Relaxed surfaces of MnFe2Co3 (P4/mmm)

Miller indices refer to the conventional cell with roughly a = 2.9 Å, c = 8.6 Å. A slab's termination, or an adsorbate's site, needn't be the most stable one. Unless it was free, the lattice is the bulk crystal's, which may come from another functional.

A (110) slab (15 Co, 10 Fe and 5 Mn atoms, net moment 72.6 μB), relaxed in r2SCAN:
30
Lattice="4.0184 0 0 0 8.5562 0 0 0 22.3169" pbc="T T F"
Mn 0 0 7.093
Co 2.009 1.528 7.143
Co 2.009 7.028 7.143
Fe 0 2.889 7.201
Co 2.009 4.278 7.216
Fe 0 5.667 7.201
Mn 2.009 0 9.112
Co 0 1.492 9.144
Fe 2.009 2.846 9.15
Fe 2.009 5.71 9.15
Co 0 7.064 9.144
Co 0 4.278 9.17
Mn 0 0 11.158
Co 2.009 1.485 11.158
Fe 0 2.843 11.158
Co 2.009 4.278 11.158
Fe 0 5.713 11.158
Co 2.009 7.072 11.158
Co 0 4.278 13.147
Mn 2.009 0 13.205
Co 0 1.492 13.173
Fe 2.009 2.846 13.167
Fe 2.009 5.71 13.167
Co 0 7.064 13.173
Fe 0 2.889 15.116
Co 2.009 4.278 15.101
Fe 0 5.667 15.116
Mn 0 0 15.224
Co 2.009 1.528 15.174
Co 2.009 7.028 15.174

A (110) slab with H2O added as an adsorbate (30 Co, 20 Fe, 2 H, 10 Mn and 1 O atoms, net moment 145.1 μB), relaxed in r2SCAN with the first 36 atoms held:
63
Lattice="8.0369 0 0 0 8.5562 0 0 0 22.3169" pbc="T T F"
Mn 0 0 5.843
Mn 4.018 0 5.843
Co 2.009 1.528 5.893
Co 6.028 1.528 5.893
Co 2.009 7.028 5.893
Co 6.028 7.028 5.893
Fe 0 2.889 5.951
Fe 4.018 2.889 5.951
Co 2.009 4.278 5.966
Co 6.028 4.278 5.966
Fe 0 5.667 5.951
Fe 4.018 5.667 5.951
Mn 2.009 0 7.862
Mn 6.028 0 7.862
Co 0 1.492 7.894
Co 4.018 1.492 7.894
Fe 2.009 2.846 7.9
Fe 6.028 2.846 7.9
Co 0 4.278 7.92
Co 4.018 4.278 7.92
Fe 2.009 5.71 7.9
Fe 6.028 5.71 7.9
Co 0 7.064 7.894
Co 4.018 7.064 7.894
Mn 0 0 9.908
Mn 4.018 0 9.908
Co 2.009 1.485 9.908
Co 6.028 1.485 9.908
Fe 0 2.843 9.908
Fe 4.018 2.843 9.908
Co 2.009 4.278 9.908
Co 6.028 4.278 9.908
Fe 0 5.713 9.908
Fe 4.018 5.713 9.908
Co 2.009 7.072 9.908
Co 6.028 7.072 9.908
Co 0 1.494 11.919
Co 4.018 1.495 11.919
Fe 2.009 2.847 11.91
Fe 6.027 2.847 11.909
Co 0 4.287 11.906
Co 4.018 4.275 11.886
Fe 2.006 5.714 11.921
Fe 6.031 5.714 11.92
Co 4.018 7.063 11.919
Co 0 7.051 11.958
Mn 2.01 8.555 11.957
Mn 6.027 8.555 11.957
Co 2.018 4.268 13.827
Co 6.017 4.268 13.827
Co 2.009 1.542 13.921
Co 6.028 1.542 13.92
Fe 0 2.885 13.865
Fe 4.018 2.886 13.87
Fe 4.019 5.65 13.862
Co 2.062 7.039 13.927
Co 5.974 7.039 13.925
Mn 0 0.04 13.961
Mn 4.019 0.025 13.964
Fe 0 5.629 13.959
O 8.026 6.024 16.138
H 7.233 5.553 16.433
H 0.739 5.498 16.451

A (110) slab with H2O added as an adsorbate (30 Co, 20 Fe, 2 H, 10 Mn and 1 O atoms, net moment 144.9 μB), relaxed in r2SCAN with the first 36 atoms held:
63
Lattice="8.0369 0 0 0 8.5562 0 0 0 22.3169" pbc="T T F"
Mn 0 0 5.843
Mn 4.018 0 5.843
Co 2.009 1.528 5.893
Co 6.028 1.528 5.893
Co 2.009 7.028 5.893
Co 6.028 7.028 5.893
Fe 0 2.889 5.951
Fe 4.018 2.889 5.951
Co 2.009 4.278 5.966
Co 6.028 4.278 5.966
Fe 0 5.667 5.951
Fe 4.018 5.667 5.951
Mn 2.009 0 7.862
Mn 6.028 0 7.862
Co 0 1.492 7.894
Co 4.018 1.492 7.894
Fe 2.009 2.846 7.9
Fe 6.028 2.846 7.9
Co 0 4.278 7.92
Co 4.018 4.278 7.92
Fe 2.009 5.71 7.9
Fe 6.028 5.71 7.9
Co 0 7.064 7.894
Co 4.018 7.064 7.894
Mn 0 0 9.908
Mn 4.018 0 9.908
Co 2.009 1.485 9.908
Co 6.028 1.485 9.908
Fe 0 2.843 9.908
Fe 4.018 2.843 9.908
Co 2.009 4.278 9.908
Co 6.028 4.278 9.908
Fe 0 5.713 9.908
Fe 4.018 5.713 9.908
Co 2.009 7.072 9.908
Co 6.028 7.072 9.908
Co 0.001 1.482 11.934
Co 4.017 1.491 11.918
Fe 2.009 2.845 11.92
Fe 6.027 2.848 11.91
Co 0.001 4.278 11.893
Co 4.017 4.278 11.894
Fe 2.009 5.711 11.92
Fe 6.027 5.708 11.91
Co 0.001 7.074 11.934
Co 4.018 7.065 11.918
Mn 2.002 0 11.966
Mn 6.034 0 11.954
Fe 8.03 5.666 13.849
Co 2.026 1.531 13.925
Co 6.014 1.549 13.895
Fe 4.022 2.887 13.863
Fe 8.029 2.889 13.85
Co 2.008 4.278 13.863
Co 6.028 4.278 13.86
Fe 4.022 5.67 13.863
Co 2.025 7.025 13.922
Co 6.015 7.008 13.896
Mn 4.035 0 13.963
Mn 8.023 0.001 14.09
O 7.93 8.538 16.287
H 7.337 0.701 16.544
H 7.468 7.72 16.521

A (110) slab with NH3 added as an adsorbate (30 Co, 20 Fe, 3 H, 10 Mn and 1 N atoms, net moment 144.9 μB), relaxed in r2SCAN with the first 36 atoms held:
64
Lattice="8.0369 0 0 0 8.5562 0 0 0 22.3169" pbc="T T F"
Mn 0 0 5.843
Mn 4.018 0 5.843
Co 2.009 1.528 5.893
Co 6.028 1.528 5.893
Co 2.009 7.028 5.893
Co 6.028 7.028 5.893
Fe 0 2.889 5.951
Fe 4.018 2.889 5.951
Co 2.009 4.278 5.966
Co 6.028 4.278 5.966
Fe 0 5.667 5.951
Fe 4.018 5.667 5.951
Mn 2.009 0 7.862
Mn 6.028 0 7.862
Co 0 1.492 7.894
Co 4.018 1.492 7.894
Fe 2.009 2.846 7.9
Fe 6.028 2.846 7.9
Co 0 4.278 7.92
Co 4.018 4.278 7.92
Fe 2.009 5.71 7.9
Fe 6.028 5.71 7.9
Co 0 7.064 7.894
Co 4.018 7.064 7.894
Mn 0 0 9.908
Mn 4.018 0 9.908
Co 2.009 1.485 9.908
Co 6.028 1.485 9.908
Fe 0 2.843 9.908
Fe 4.018 2.843 9.908
Co 2.009 4.278 9.908
Co 6.028 4.278 9.908
Fe 0 5.713 9.908
Fe 4.018 5.713 9.908
Co 2.009 7.072 9.908
Co 6.028 7.072 9.908
Co 0 1.48 11.937
Co 4.018 1.492 11.918
Fe 2.01 2.847 11.915
Fe 6.027 2.846 11.915
Co 0 4.278 11.894
Co 4.018 4.278 11.893
Fe 2.01 5.71 11.915
Fe 6.027 5.71 11.915
Co 0 7.076 11.937
Co 4.018 7.065 11.918
Mn 2.001 0 11.959
Mn 6.036 0 11.96
Fe 0 2.893 13.844
Fe 0 5.663 13.844
Co 2.029 1.538 13.911
Co 6.008 1.539 13.912
Fe 4.018 2.888 13.863
Co 2.008 4.278 13.864
Co 6.027 4.278 13.863
Fe 4.018 5.669 13.863
Co 2.029 7.018 13.911
Co 6.008 7.017 13.912
Mn 4.019 0 13.96
Mn 0.001 0 14.12
N 0.015 0 16.274
H 7.101 0 16.628
H 0.488 0.823 16.634
H 0.488 7.733 16.634

A (110) slab with NH3 added as an adsorbate (30 Co, 20 Fe, 3 H, 10 Mn and 1 N atoms, net moment 145.2 μB), relaxed in r2SCAN with the first 36 atoms held:
64
Lattice="8.0369 0 0 0 8.5562 0 0 0 22.3169" pbc="T T F"
Mn 0 0 5.843
Mn 4.018 0 5.843
Co 2.009 1.528 5.893
Co 6.028 1.528 5.893
Co 2.009 7.028 5.893
Co 6.028 7.028 5.893
Fe 0 2.889 5.951
Fe 4.018 2.889 5.951
Co 2.009 4.278 5.966
Co 6.028 4.278 5.966
Fe 0 5.667 5.951
Fe 4.018 5.667 5.951
Mn 2.009 0 7.862
Mn 6.028 0 7.862
Co 0 1.492 7.894
Co 4.018 1.492 7.894
Fe 2.009 2.846 7.9
Fe 6.028 2.846 7.9
Co 0 4.278 7.92
Co 4.018 4.278 7.92
Fe 2.009 5.71 7.9
Fe 6.028 5.71 7.9
Co 0 7.064 7.894
Co 4.018 7.064 7.894
Mn 0 0 9.908
Mn 4.018 0 9.908
Co 2.009 1.485 9.908
Co 6.028 1.485 9.908
Fe 0 2.843 9.908
Fe 4.018 2.843 9.908
Co 2.009 4.278 9.908
Co 6.028 4.278 9.908
Fe 0 5.713 9.908
Fe 4.018 5.713 9.908
Co 2.009 7.072 9.908
Co 6.028 7.072 9.908
Co 4.025 1.492 11.928
Co 8.033 1.493 11.935
Fe 2.012 2.846 11.917
Fe 6.025 2.839 11.93
Co 0 4.275 11.9
Co 4.019 4.282 11.891
Fe 2.01 5.709 11.918
Fe 6.028 5.711 11.91
Co 0 7.061 11.921
Co 4.02 7.06 11.92
Mn 2.011 0 11.955
Mn 6.027 0.01 11.976
Fe 0.007 2.904 13.847
Fe 4.014 2.903 13.849
Co 6.024 4.288 13.835
Co 2.044 1.522 13.935
Co 2.009 4.278 13.858
Fe -0.001 5.674 13.88
Fe 4.021 5.673 13.872
Co 2.008 7.017 13.927
Co 6.03 7.004 13.912
Mn 0.008 8.529 13.945
Mn 4.016 8.527 13.951
Co 6.025 1.529 14.089
N 6.263 1.519 16.191
H 6.772 2.321 16.548
H 6.686 0.674 16.56
H 5.317 1.574 16.556

A (110) slab with NH3 added as an adsorbate (30 Co, 20 Fe, 3 H, 10 Mn and 1 N atoms, net moment 145 μB), relaxed in r2SCAN with the first 36 atoms held:
64
Lattice="8.0369 0 0 0 8.5562 0 0 0 22.3169" pbc="T T F"
Mn 0 0 5.843
Mn 4.018 0 5.843
Co 2.009 1.528 5.893
Co 6.028 1.528 5.893
Co 2.009 7.028 5.893
Co 6.028 7.028 5.893
Fe 0 2.889 5.951
Fe 4.018 2.889 5.951
Co 2.009 4.278 5.966
Co 6.028 4.278 5.966
Fe 0 5.667 5.951
Fe 4.018 5.667 5.951
Mn 2.009 0 7.862
Mn 6.028 0 7.862
Co 0 1.492 7.894
Co 4.018 1.492 7.894
Fe 2.009 2.846 7.9
Fe 6.028 2.846 7.9
Co 0 4.278 7.92
Co 4.018 4.278 7.92
Fe 2.009 5.71 7.9
Fe 6.028 5.71 7.9
Co 0 7.064 7.894
Co 4.018 7.064 7.894
Mn 0 0 9.908
Mn 4.018 0 9.908
Co 2.009 1.485 9.908
Co 6.028 1.485 9.908
Fe 0 2.843 9.908
Fe 4.018 2.843 9.908
Co 2.009 4.278 9.908
Co 6.028 4.278 9.908
Fe 0 5.713 9.908
Fe 4.018 5.713 9.908
Co 2.009 7.072 9.908
Co 6.028 7.072 9.908
Co 4.018 1.494 11.919
Fe 2.003 2.843 11.921
Fe 6.034 2.844 11.922
Co 0 4.267 11.909
Co 4.018 4.282 11.885
Fe 2.009 5.709 11.911
Fe 6.027 5.708 11.911
Co 0 7.06 11.914
Co 4.018 7.061 11.92
Mn 2.01 0.002 11.955
Mn 6.026 0.002 11.954
Co 0 1.509 11.958
Co 2.018 4.289 13.824
Co 6.019 4.288 13.827
Co 2.058 1.518 13.922
Co 5.976 1.519 13.921
Fe 4.018 2.907 13.861
Fe 0 5.672 13.861
Fe 4.018 5.671 13.87
Co 2.006 7.017 13.927
Co 6.029 7.018 13.925
Mn 8.036 8.512 13.935
Fe 0 2.92 14
Mn 4.017 8.534 13.964
N 0.023 2.559 16.141
H 0.634 1.817 16.472
H 7.126 2.387 16.504
H 0.354 3.434 16.536

A (110) slab (30 Co, 20 Fe and 10 Mn atoms, net moment 145.3 μB), relaxed in r2SCAN with the first 36 atoms held:
60
Lattice="8.0369 0 0 0 8.5562 0 0 0 22.3169" pbc="T T F"
Mn 0 0 5.843
Mn 4.018 0 5.843
Co 2.009 1.528 5.893
Co 6.028 1.528 5.893
Co 2.009 7.028 5.893
Co 6.028 7.028 5.893
Fe 0 2.889 5.951
Fe 4.018 2.889 5.951
Co 2.009 4.278 5.966
Co 6.028 4.278 5.966
Fe 0 5.667 5.951
Fe 4.018 5.667 5.951
Mn 2.009 0 7.862
Mn 6.028 0 7.862
Co 0 1.492 7.894
Co 4.018 1.492 7.894
Fe 2.009 2.846 7.9
Fe 6.028 2.846 7.9
Co 0 4.278 7.92
Co 4.018 4.278 7.92
Fe 2.009 5.71 7.9
Fe 6.028 5.71 7.9
Co 0 7.064 7.894
Co 4.018 7.064 7.894
Mn 0 0 9.908
Mn 4.018 0 9.908
Co 2.009 1.485 9.908
Co 6.028 1.485 9.908
Fe 0 2.843 9.908
Fe 4.018 2.843 9.908
Co 2.009 4.278 9.908
Co 6.028 4.278 9.908
Fe 0 5.713 9.908
Fe 4.018 5.713 9.908
Co 2.009 7.072 9.908
Co 6.028 7.072 9.908
Co 0 1.493 11.925
Co 4.018 1.493 11.926
Fe 2.009 2.847 11.917
Fe 6.027 2.846 11.918
Co 0 4.277 11.9
Co 4.018 4.279 11.899
Fe 2.009 5.71 11.917
Fe 6.028 5.709 11.917
Co 0 7.064 11.926
Co 4.018 7.063 11.925
Mn 2.009 0 11.957
Mn 6.028 0 11.957
Co 2.009 4.278 13.85
Co 2.007 1.53 13.926
Co 6.028 1.528 13.926
Fe 0 2.888 13.868
Fe 4.018 2.888 13.868
Co 6.027 4.278 13.85
Fe 0 5.669 13.869
Fe 4.018 5.667 13.866
Co 2.008 7.026 13.926
Co 6.029 7.026 13.926
Mn 0.001 -0.001 13.973
Mn 4.017 0 13.971
